Relaxed structures: CoSi2 on CdZnTe2(001)

The contact is strained to fit the semiconductor's face, in one or more orientations, and the learned potential PET-MAD chose the terminations. DFT then relaxed each cell, with the semiconductor's middle held.

A periodic cell with two interfaces (Cd13Co25Si50Te27Zn11), relaxed in r2SCAN:
126
Lattice="4.4678 4.4678 0 -8.9355 4.4678 0 -5.3636 -0.15 42.2233" pbc="T T T"
Te -6.702 4.468 0
Te -2.234 4.468 0
Te 2.234 4.468 0
Cd -2.234 2.234 1.724
Cd -6.702 6.702 1.724
Cd -2.234 6.702 1.724
Te -4.468 2.234 3.447
Te 0 2.234 3.447
Te -4.468 6.702 3.447
Zn -8.936 4.468 4.912
Zn -4.468 4.468 4.912
Zn 0 4.468 4.912
Te -6.702 4.468 6.376
Te -2.234 4.468 6.376
Te 2.234 4.468 6.376
Cd -2.15 2.267 8.03
Cd -6.589 6.725 8.148
Cd -2.392 6.726 8.136
Te 0.027 1.837 9.659
Te -4.479 2.093 9.719
Te -4.432 6.183 9.984
Zn 0.094 4.163 10.641
Cd -4.846 2.981 12.345
Te -1.921 4.096 12.412
Te -7.214 5.081 12.417
Te 2.219 4.534 12.483
Zn -4.104 6.833 12.496
Si -1.997 5.816 14.334
Si -2.889 2.137 14.397
Si 0.726 3.099 14.4
Si -9.121 3.969 14.443
Si -5.499 4.864 14.365
Co -1.357 3.662 14.893
Co -4.92 2.781 14.985
Co -7.627 5.498 14.952
Co -4.044 6.394 14.961
Co -2.244 0.111 15.076
Si -3.414 4.316 15.835
Si -0.744 1.633 15.854
Si -6.985 3.424 15.855
Si 0.114 5.18 15.855
Si -6.105 6.957 15.87
Si -4.948 2.788 17.312
Si -1.379 3.692 17.29
Si -7.626 5.47 17.309
Si -4.058 6.367 17.301
Si -2.265 0.108 17.352
Co -0.747 1.635 18.105
Co -7.008 3.398 18.112
Co -3.433 4.304 18.099
Co 0.136 5.184 18.121
Co -6.115 6.966 18.129
Si -2.816 2.228 18.917
Si 0.765 3.121 18.931
Si -9.072 4.021 18.914
Si -5.487 4.902 18.92
Si -1.917 5.805 18.914
Si -7.032 3.413 20.419
Si -3.448 4.303 20.415
Si 0.124 5.189 20.415
Si -9.715 6.086 20.41
Si -6.132 6.981 20.429
Co -2.836 2.238 21.217
Co -9.095 4.029 21.219
Co -5.505 4.911 21.221
Co -1.931 5.819 21.212
Co -8.199 7.586 21.221
Si -4.889 2.853 22.027
Si -1.322 3.747 22.011
Si -11.156 4.64 22.016
Si -7.568 5.528 22.02
Si -3.999 6.427 22.01
Si -2.862 2.244 23.517
Si -9.122 4.041 23.515
Si -5.53 4.927 23.526
Si -1.963 5.816 23.503
Si -8.22 7.596 23.52
Co -4.932 2.844 24.338
Co -1.342 3.749 24.301
Co -11.179 4.634 24.325
Co -7.595 5.536 24.335
Co -4.013 6.451 24.315
Si -4.305 0.779 25.135
Si -3.407 4.366 25.074
Si -9.664 6.144 25.118
Si -6.078 7.04 25.131
Si -6.983 3.476 25.154
Si -4.951 2.843 26.592
Si -1.334 3.744 26.561
Si -11.207 4.618 26.584
Si -7.628 5.517 26.597
Si -4.028 6.461 26.584
Co -3.421 4.351 27.341
Co -9.703 6.143 27.445
Co -4.342 0.792 27.513
Co -6.097 7.021 27.456
Co -6.982 3.461 27.552
Si -6.415 1.373 28.046
Si -2.811 2.295 27.974
Si -5.45 4.988 28.032
Si -9.129 4.096 28.094
Si -8.172 7.599 28.068
Te -3.443 4.337 29.932
Te -7.421 4.04 30.047
Te -3.991 0.323 30.052
Cd -10.081 6.27 30.14
Cd -6.222 6.929 30.121
Cd -7.452 1.963 32.104
Te -9.546 6.547 32.848
Te -5.59 6.566 32.889
Te -4.93 2.081 33.002
Zn -0.89 4.303 34.349
Zn -9.866 4.401 34.328
Zn -5.389 4.208 34.444
Te -12.065 4.318 35.847
Te -7.598 4.318 35.847
Te -3.13 4.318 35.847
Cd -7.598 2.084 37.571
Cd -3.13 2.084 37.571
Cd -7.598 6.552 37.571
Te -5.364 2.084 39.294
Te -9.831 6.552 39.294
Te -5.364 6.552 39.294
Zn -9.831 4.318 40.759
Zn -5.364 4.318 40.759
Zn -0.896 4.318 40.759
